Relaxed structures: amorphous B50Si50 oxynitride with 45% N

A learned potential made each cell by melting and quenching, and DFT then relaxed it at 0 K.

A cell of the glass, with its volume free (B21N27O33Si21), relaxed in r2SCAN+rVV10:
102
Lattice="10.6116 0 0 0 10.6116 0 0 0 10.6116" pbc="T T T"
Si 3.208 5.727 0.096
Si 6.718 10.319 0.369
O 0.185 2.194 0.515
Si 0.755 0.704 0.803
O 3.746 4.335 0.771
O 5.895 8.973 0.772
O 10.065 10.384 0.899
O 10.152 7.273 1.037
B 6.847 5.889 1.145
Si 0.449 5.923 1.235
N 2.108 6.474 1.211
Si 5.012 7.703 1.196
O 6.95 0.88 1.444
O 8.184 6.071 1.382
B 8.896 7.233 1.555
N 5.87 6.486 2.075
N 1.511 0.661 2.34
B 2.729 1.314 2.346
N 3.83 1.985 2.28
Si 3.626 3.663 2.254
N 3.76 8.149 2.277
O 8.47 8.311 2.289
B 2.675 7.18 2.367
B 6.996 1.532 2.643
O 7.157 2.913 2.764
O 2.113 3.957 2.756
N 0.023 5.262 2.784
O 4.589 4.444 3.288
B 1.139 4.567 3.435
B 4.124 8.998 3.41
O 5.323 9.649 3.363
O 0.187 8.237 3.536
Si 9.343 8.962 3.494
O 9.658 10.546 3.458
Si 5.45 5.786 3.628
N 2.264 6.884 3.719
Si 0.462 0.665 3.756
N 6.888 0.84 3.881
O 0.27 2.226 4.115
Si 7.302 3.661 4.231
O 6.866 5.216 4.176
B 1.121 7.535 4.195
B 5.92 10.46 4.278
Si 9.9 5.067 4.375
O 8.866 3.844 4.549
N 3.338 9.088 4.623
O 8.458 8.576 4.793
N 0.813 4.421 4.876
N 4.762 6.588 5.003
N 1.271 0.016 5.064
B 6.451 1.426 5.147
B 0.724 3.015 5.175
Si 3.235 7.446 5.193
B 2.662 10.193 5.202
N 9.51 6.389 5.397
N 6.5 2.808 5.508
B 8.438 7.411 5.496
O 1.283 7.524 5.618
N 5.727 0.277 5.674
B 1.744 1.058 5.993
N 3.085 0.6 6.157
N 1.153 2.321 6.361
O 7.443 7.274 6.404
Si 0.088 6.872 6.544
O 4.775 4.585 6.808
Si 4.828 6.251 6.79
Si 4.574 0.515 6.919
Si 5.83 3.34 7.034
N 3.558 7.432 6.958
O 10.077 8.198 7.223
B 0.777 2.215 7.743
O 0.589 5.878 7.689
B 3.378 8.698 7.718
N 5.168 1.909 7.803
O 7.04 3.905 8.004
Si 7.172 7.503 7.977
N 4.4 9.743 7.951
O 0.723 0.859 8.126
O 2.08 9.052 8.117
N 5.863 6.464 8.232
O 6.712 9.006 8.323
B 9.596 8.296 8.505
N 0.463 3.291 8.639
B 5.66 9.791 8.645
O 8.566 7.422 8.844
Si 1.038 4.911 8.913
Si 1.097 10.087 8.902
B 5.675 1.637 9.168
O 2.58 5.296 9.252
N 10.216 9.281 9.33
N 5.901 0.283 9.588
Si 7.111 3.87 9.644
B 5.589 6.183 9.643
O 6.06 2.678 9.994
O 8.599 3.378 10.105
Si 10.218 3.359 10.163
O 1.744 0.059 10.3
N 6.534 5.347 10.399
N 4.481 6.844 10.386
N 0.24 4.925 10.467
O 8.118 9.677 10.488
B 9.451 9.765 10.465

A cell of the glass, with its volume free (B21N27O33Si21), relaxed in r2SCAN+rVV10:
102
Lattice="10.6138 0 0 0 10.6138 0 0 0 10.6138" pbc="T T T"
N 1.897 8.535 0.133
O 0.807 0.314 0.312
O 7.64 2.384 0.252
O 1.855 2.674 0.329
Si 2.07 4.267 0.268
N 0.437 4.812 0.318
N 3.618 10.585 0.255
O 8.235 9.152 0.697
B 0.062 5.911 1.134
Si 1.224 1.526 1.282
O 3.263 4.553 1.365
B 1.243 8.144 1.353
Si 7.057 10.078 1.445
B 7.265 2.022 1.492
O 1.019 6.799 1.483
B 3.67 0.551 1.579
N 5.739 6.121 1.584
O 9.431 6.009 1.693
O 6.227 2.672 2.133
N 7.902 0.858 2.163
O 2.531 1.074 2.166
O 10.536 1.844 2.182
Si 4.236 5.505 2.258
N 4.927 0.623 2.375
O 3.334 6.884 2.391
O 0.836 8.985 2.37
N 6.114 8.976 2.37
Si 6.296 7.336 2.723
B 5.29 1.95 2.844
Si 9.377 1.113 3.089
Si 9.125 6.246 3.274
O 7.771 7.091 3.311
Si 5.159 9.907 3.463
N 4.679 4.859 3.841
Si 3.586 7.57 3.82
O 8.824 4.766 3.91
Si 0.169 8.875 3.862
O 4.698 2.389 3.973
N 3.619 9.286 3.999
N 9.799 10.306 4.023
N 5.249 7.216 4.063
N 10.339 7.156 4.152
N 9.425 2.119 4.604
B 4.665 3.607 4.565
B 5.282 5.919 4.641
O 2.475 6.68 4.665
O 6.207 10.238 4.672
O 0.554 4.624 4.83
Si 9.677 3.831 4.945
Si 0.916 6.229 5.047
O 1.245 9.08 5.067
Si 9.609 0.608 5.523
Si 2.766 9.523 5.503
O 4.642 3.673 5.929
N 5.704 5.826 6.018
Si 6.926 9.657 6.004
O 6.889 8.04 6.112
N 2.566 0.373 6.341
N 8.404 10.437 6.43
O 9.192 4.172 6.461
B 4.643 4.945 6.49
B 6.718 6.75 6.546
N 3.428 8.36 6.605
O 0.115 0.714 6.714
O 1.076 6.54 6.65
B 1.316 0.333 7.168
Si 2.606 6.892 7.158
O 6.071 10.348 7.172
N 3.506 5.398 7.261
N 7.597 6.235 7.62
B 3.056 0.569 7.704
Si 8.526 4.81 7.791
B 8.421 10.507 7.904
B 5.098 10.496 8.04
N 4.333 1.081 8.126
B 3.633 8.567 8.075
O 3.261 3.136 8.154
B 3.094 4.479 8.297
N 1.915 0.112 8.503
B 4.364 2.415 8.526
N 7.547 3.601 8.538
O 8.561 1.026 8.646
O 8.217 9.327 8.577
N 2.703 7.64 8.661
N 4.547 9.389 8.808
O 9.691 5.18 8.918
B 6.849 6.379 8.861
B 6.248 3.956 9.096
O 5.344 2.948 9.316
Si 8.394 2.413 9.427
N 5.959 5.328 9.383
O 2.567 4.911 9.474
O 9.896 2.974 9.744
N 6.667 7.486 9.75
B 10.192 4.315 9.859
Si 7.365 9.008 9.913
B 2.819 7.627 10.064
B 4.765 10.028 10.17
Si 2.017 10.178 10.156
N 6.172 10.161 10.507
Si 5.482 6.509 10.556
O 3.974 7.11 10.588

A cell of the glass, with its volume free (B21N27O33Si21), relaxed in r2SCAN+rVV10:
102
Lattice="10.911 0 0 0 10.911 0 0 0 10.911" pbc="T T T"
N 1.034 5.202 0.211
N 9.749 6.414 0.182
B 4.784 6.578 0.201
N 0.63 2.695 0.38
B 1.394 3.94 0.745
N 6.179 9.816 0.66
O 8.259 0.018 1.218
N 5.221 7.602 1.165
B 0.772 8.162 1.241
B 5.066 9.123 1.213
Si 2.54 10.197 1.499
B 6.921 10.69 1.519
B 9.733 6.828 1.61
Si 1.206 2.165 1.909
N 2.22 3.565 1.894
N 4.151 9.883 2.013
B 6.23 7.51 2.126
N 10.481 7.976 2.074
N 1.568 8.946 2.109
N 1.712 0.593 2.201
O 9.084 5.91 2.379
N 6.243 0.238 2.724
B 0.309 9.089 2.839
O 7.45 2.389 2.861
B 4.893 10.621 3.024
N 7.056 7.729 3.075
O 6.113 4.341 3.158
B 0.671 0.574 3.266
B 6.678 1.422 3.433
N 0.3 2.029 3.422
B 7.264 3.639 3.427
Si 2.981 3.848 3.389
O 3.946 5.154 3.426
N 0.054 10.255 3.72
O 3.925 2.566 3.783
Si 9.191 5.439 3.92
B 5.152 4.803 4.004
O 10.656 4.802 4.046
O 8.218 4.186 4.2
N 4.243 10.867 4.311
Si 0.383 3.388 4.529
Si 7.843 7.981 4.537
O 1.94 3.845 4.618
O 6.173 1.739 4.691
Si 4.565 1.54 4.862
O 8.799 6.689 4.87
O 4.328 8.538 5.031
N 8.693 9.417 5.022
B 3.818 9.803 5.199
Si 10.206 10.106 5.297
O 5.291 4.786 5.368
N 6.691 8.528 5.719
B 5.34 8.068 5.839
B 7.569 9.631 5.936
O 10.717 3.137 6.021
O 0.343 9.194 6.151
N 9.875 0.605 6.289
O 4.125 1.636 6.426
N 2.987 10.053 6.371
O 1.548 1.331 6.544
Si 4.72 5.492 6.716
O 5.094 7.041 6.678
B 8.561 0.835 6.831
O 2.129 7.504 6.845
N 7.482 10.756 6.84
Si 0.057 1.818 6.926
O 3.133 5.361 7.008
Si 1.718 9.061 6.998
Si 2.937 0.71 7.058
O 8.414 2.015 7.548
B 2.364 6.368 7.546
O 5.511 4.883 7.98
Si 6.624 10.644 8.307
O 0.18 2.136 8.52
O 3.038 0.547 8.684
N 1.43 9.597 8.65
O 1.835 6.233 8.796
N 5.772 9.324 8.79
O 6.412 1.222 8.957
N 8.083 5.884 8.969
O 9.893 8.117 8.992
Si 7.74 2.161 9.052
Si 6.504 5.149 9.208
B 8.594 4.592 9.395
B 2.377 10.475 9.397
N 7.419 3.727 9.488
O 7.978 10.247 9.595
Si 0.222 8.937 9.698
N 9.938 4.286 9.813
Si 8.867 7.118 9.827
Si 10.465 2.647 9.947
N 9.052 1.661 10.117
Si 6.749 9.15 10.119
Si 1.916 6.476 10.389
O 5.693 5.764 10.481
O 7.668 7.915 10.548
O 10.412 10.154 10.598
Si 9.009 0.076 10.68
B 10.53 5.281 10.682
O 3.46 6.477 10.843
N 1.078 7.913 10.771
O 2.563 10.378 10.764

A cell of the glass, with its volume free (B21N27O33Si21), relaxed in r2SCAN+rVV10:
102
Lattice="10.8551 0 0 0 10.8551 0 0 0 10.8551" pbc="T T T"
O 3.571 10.803 0.309
B 8.029 2.764 0.37
B 1.576 7.38 0.374
N 4.203 2.307 0.537
N 6.896 6.595 0.483
Si 3.818 9.242 0.624
N 7.883 3.982 0.962
B 10.49 1.136 1.117
N 3.84 4.593 1.44
O 1.79 6.437 1.37
O 9.888 10.825 1.473
O 10.335 2.234 1.921
O 8.215 9.411 1.995
Si 4.331 3.028 2.104
B 8.684 10.699 2.117
Si 7.005 6.821 2.153
O 1.521 9.185 2.208
Si 2.646 5.445 2.286
O 5.92 7.982 2.38
N 3.939 9.266 2.404
O 5.912 3.079 2.555
Si 7.255 3.967 2.588
O 8.523 7.198 2.589
B 8.956 8.478 2.68
N 8.119 0.922 2.873
O 6.756 5.452 2.972
B 2.653 9.63 2.964
O 1.738 4.423 3.19
B 4.986 8.619 3.15
Si 9.355 2.07 3.272
N 3.393 2.616 3.438
O 8.485 3.439 3.512
O 3.358 6.332 3.545
N 9.951 8.811 3.69
Si 0.783 8.888 3.667
B 2.263 3.395 3.973
O 5.484 1.094 4.083
Si 7.03 0.695 4.209
O 1.356 7.44 4.226
N 2.098 9.981 4.262
B 2.601 7.028 4.427
O 7.131 9.972 4.352
O 10.189 1.458 4.49
N 5.247 8.491 4.608
Si 4.349 2.038 4.766
B 6.645 8.822 4.839
B 2.303 0.112 5.326
N 1.867 3.162 5.336
B 4.837 7.342 5.34
Si 9.311 8.514 5.33
O 4.956 3.438 5.442
N 7.617 7.978 5.433
O 7.593 1.434 5.508
O 3.349 7.379 5.624
N 3.357 1.076 5.725
N 5.655 6.303 5.831
Si 10.423 0.602 5.905
O 10.195 7.318 5.893
O 9.728 9.968 5.936
N 1.224 0.631 6.122
B 7.115 6.75 6.052
B 2.123 1.858 6.155
Si 4.955 4.752 6.427
Si 1.821 4.218 6.689
Si 8.115 1.77 7.016
N 7.937 6.097 6.983
B 2.83 7.782 6.964
O 9.688 1.368 7.104
O 8.222 3.38 7.077
N 3.385 5.008 7.087
N 0.595 5.17 7.114
Si 0.176 6.745 7.178
O 1.54 7.734 7.193
O 2.103 2.693 7.59
O 5.921 4.382 7.67
Si 7.531 4.637 7.742
O 3.751 8.224 7.866
N 7.179 1.069 8.2
B 3.469 5.072 8.541
Si 8.483 6.823 8.498
N 10.107 7.329 8.517
B 2.788 2.63 8.806
N 7.45 8.058 8.959
N 8.082 5.211 9.257
O 3.893 6.154 9.312
B 7.6 1.273 9.405
O 3.032 1.437 9.417
N 3.218 3.902 9.351
Si 3.792 7.773 9.462
B 10.719 8.155 9.58
N 10.854 9.56 9.61
B 0.204 10.684 10.17
O 5.724 4.348 10.346
Si 6.558 7.888 10.263
N 5.046 8.594 10.397
N 8.072 1.619 10.625
Si 7.154 5.06 10.629
B 3.622 1.22 10.668
Si 4.211 3.929 10.738
O 0.354 7.395 10.658
N 2.68 8.188 10.701
O 0.361 1.018 10.787

A cell of the glass, with its volume free (B21N27O33Si21), relaxed in r2SCAN+rVV10:
102
Lattice="10.9591 0 0 0 10.9591 0 0 0 10.9591" pbc="T T T"
N 9.978 8.684 0.338
Si 6.316 10.213 0.333
B 6.37 1.943 0.439
N 4.769 4.402 0.425
O 5.729 0.762 0.664
O 7.904 10.026 0.705
Si 8.548 3.411 0.842
N 10.284 3.257 0.86
Si 7.506 6.286 1.041
N 5.336 9.097 1.03
N 1.792 9.475 0.96
Si 1.181 0.055 1.129
O 3.513 1.886 1.082
B 5.504 7.83 1.148
B 1.754 8.217 1.189
B 4.698 5.454 1.276
N 5.823 6.512 1.266
O 1.613 6.925 1.34
N 7.35 2.31 1.397
O 8.061 4.831 1.425
O 10.585 0.105 1.616
B 2.214 5.761 1.864
B 0.211 3.614 1.962
O 8.254 7.348 1.976
N 1.344 4.613 2.103
B 3.074 1.55 2.328
N 3.638 5.846 2.254
O 1.973 0.756 2.409
B 7.398 1.452 2.565
Si 9.87 0.042 3.055
N 6.362 0.543 3.116
N 8.598 1.151 3.286
N 0.247 3.117 3.414
B 4.251 6.546 3.375
Si 8.81 7.888 3.384
N 8.86 9.596 3.412
N 3.854 1.919 3.521
B 1.346 4.081 3.452
O 10.309 7.251 3.671
O 3.841 7.814 3.768
Si 7.685 10.756 3.931
Si 4.927 0.659 4.009
O 5.377 6.003 4
O 4.384 10.071 4.198
O 10.786 0.442 4.33
N 2.277 4.275 4.532
O 7.852 7.156 4.5
B 4.604 8.741 4.464
Si 0.288 1.94 4.752
Si 3.032 2.718 4.832
B 0.022 7.409 4.821
O 1.837 1.68 5.137
Si 6.378 6.727 5.063
N 5.658 8.254 5.388
O 7.347 10.444 5.448
O 5.28 1.196 5.502
N 1.021 6.642 5.559
O 10.823 8.498 5.735
Si 1.941 5.235 5.919
O 10.702 2.487 6.243
O 3.68 3.018 6.268
O 6.605 5.749 6.34
Si 6.441 9.444 6.333
B 0.781 7.768 6.467
B 5.11 0.66 6.727
O 3.259 5.762 6.772
O 5.203 10.273 6.94
N 1.332 4.421 7.362
Si 0.626 2.878 7.603
O 7.459 3.5 7.624
O 7.484 9.218 7.569
Si 7.064 5.083 7.729
O 1.252 8.093 7.724
Si 3.482 2.452 7.788
N 4.854 1.448 7.867
N 1.921 1.801 8.145
Si 2.734 5.096 8.238
O 8.419 5.877 8.208
O 7.929 1.041 8.26
B 1.87 7.287 8.553
Si 7.684 10.414 8.682
N 3.7 3.804 8.837
Si 7.648 2.52 8.907
O 5.984 5.117 8.929
N 0.04 2.57 9.265
N 2.425 6.383 9.294
Si 5.246 0.898 9.41
B 8.751 6.331 9.425
B 1.21 1.709 9.455
O 8.97 9.989 9.55
N 6.245 10.486 9.583
O 10.105 6.694 9.652
Si 5.078 4.073 9.843
O 3.767 0.742 9.999
N 6.127 2.43 9.953
N 8.699 3.186 10.082
B 10.139 3.013 10.313
O 7.867 6.554 10.431
B 10.168 7.699 10.501
N 1.546 1.101 10.742
B 2.976 1.271 10.94
B 8.971 9.59 10.882

A cell of the glass, with its volume free (B21N27O33Si21), relaxed in r2SCAN+rVV10:
102
Lattice="10.669 0 0 0 10.669 0 0 0 10.669" pbc="T T T"
B 5.908 7.055 0.041
O 9.833 9.455 0.125
B 7.637 6.541 0.241
B 9.734 0.137 0.255
N 9.133 3.199 0.808
B 10.473 3.805 0.849
B 2.208 7.448 0.767
B 2.274 1.543 0.904
O 2.233 8.801 0.913
N 6.57 10.01 0.853
O 1.413 0.515 1.14
O 2.956 4.787 1.136
Si 6.38 1.033 1.175
N 6.778 7.278 1.202
O 9.373 0.611 1.47
O 4.846 1.333 1.557
O 1.455 6.756 1.71
Si 8.779 2.032 2.002
O 2.781 2.21 1.997
Si 1.691 9.846 2.019
N 0.445 4.186 2.062
Si 6.876 8.805 2.069
Si 1.788 5.236 2.172
B 4.11 2.222 2.277
O 7.273 1.603 2.445
O 8.349 9.113 2.65
O 0.357 9.47 2.817
O 2.892 10.172 3.047
B 0.244 3.231 3.109
O 4.61 3.09 3.203
N 9.738 2.462 3.327
N 5.838 8.991 3.477
Si 9.632 9.373 3.6
O 4.16 7.154 3.712
N 2.174 5.192 3.819
O 1.19 3 4.081
B 5.008 8.101 4.214
B 3.391 10.328 4.288
O 6.736 4.262 4.383
O 9.677 7.936 4.392
B 5.871 10.215 4.369
N 4.684 0.366 4.491
Si 5.242 3.656 4.553
Si 3.383 6.05 4.638
B 1.631 4.151 4.671
N 9.411 0.034 4.751
Si 9.643 1.815 4.886
O 4.438 4.947 5.123
O 6.873 10.444 5.271
O 2.785 9.743 5.378
O 8.373 5.824 5.655
N 4.97 8.289 5.731
B 4.783 1.129 5.767
N 8.386 2.83 5.807
Si 7.598 4.371 5.776
Si 9.237 7.237 5.772
N 5.217 2.519 5.863
O 2.62 6.645 5.93
Si 8.319 10.206 5.997
N 1.42 4.227 6.09
N 10.641 2.03 6.34
B 5.791 7.653 6.548
N 10.613 6.778 6.629
N 8.423 8.577 6.601
Si 1.41 5.849 6.663
Si 3.742 9.394 6.699
B 0.976 2.973 6.785
N 4.498 0.322 6.926
B 5.736 3.063 7.124
Si 9.09 2.093 7.179
N 6.469 4.378 7.216
O 8.449 0.58 7.256
N 6.646 7.172 7.471
B 7.645 8.233 7.778
O 1.541 2.733 8.005
B 0.274 7.011 8.011
N 3.273 8.622 8.033
B 5.185 0.728 8.088
N 5.65 2.138 8.239
Si 6.087 5.721 8.338
O 1.342 6.144 8.286
O 4.505 6.102 8.359
O 8.931 2.955 8.527
O 10.402 7.911 8.84
O 5.572 10.517 9.04
Si 3.831 7.493 9.08
N 7.744 8.794 9.113
B 6.319 2.187 9.437
Si 1.888 3.203 9.503
O 2.965 4.407 9.507
O 9.903 0.999 9.864
Si 9.641 2.613 9.944
Si 9.238 8.299 9.866
Si 6.247 9.376 9.943
N 6.61 5.919 10.02
N 5.155 8.073 10.065
N 0.378 3.599 10.199
O 2.523 1.934 10.294
N 2.896 6.756 10.379
N 6.909 1.931 10.536
B 2.965 5.327 10.524
O 8.936 6.874 10.648
